Relaxed crystal structures

RbLaSe2 (R-3m), relaxed in r2SCAN:
{"group": "R-3m", "cell": {"a": 4.468, "c": 23.83}, "sites": [["Rb", "3a", 0, 0, 0], ["La", "3b", 0, 0, 0.5], ["Se", "6c", 0, 0, 0.2343]]}

NaAcSe2 (R-3m), relaxed in r2SCAN:
{"group": "R-3m", "cell": {"a": 4.504, "c": 20.845}, "sites": [["Na", "3a", 0, 0, 0], ["Ac", "3b", 0, 0, 0.5], ["Se", "6c", 0, 0, 0.2489]]}

RbAcS2 (R-3m), relaxed in r2SCAN:
{"group": "R-3m", "cell": {"a": 4.457, "c": 23.08}, "sites": [["Rb", "3a", 0, 0, 0], ["Ac", "3b", 0, 0, 0.5], ["S", "6c", 0, 0, 0.2349]]}
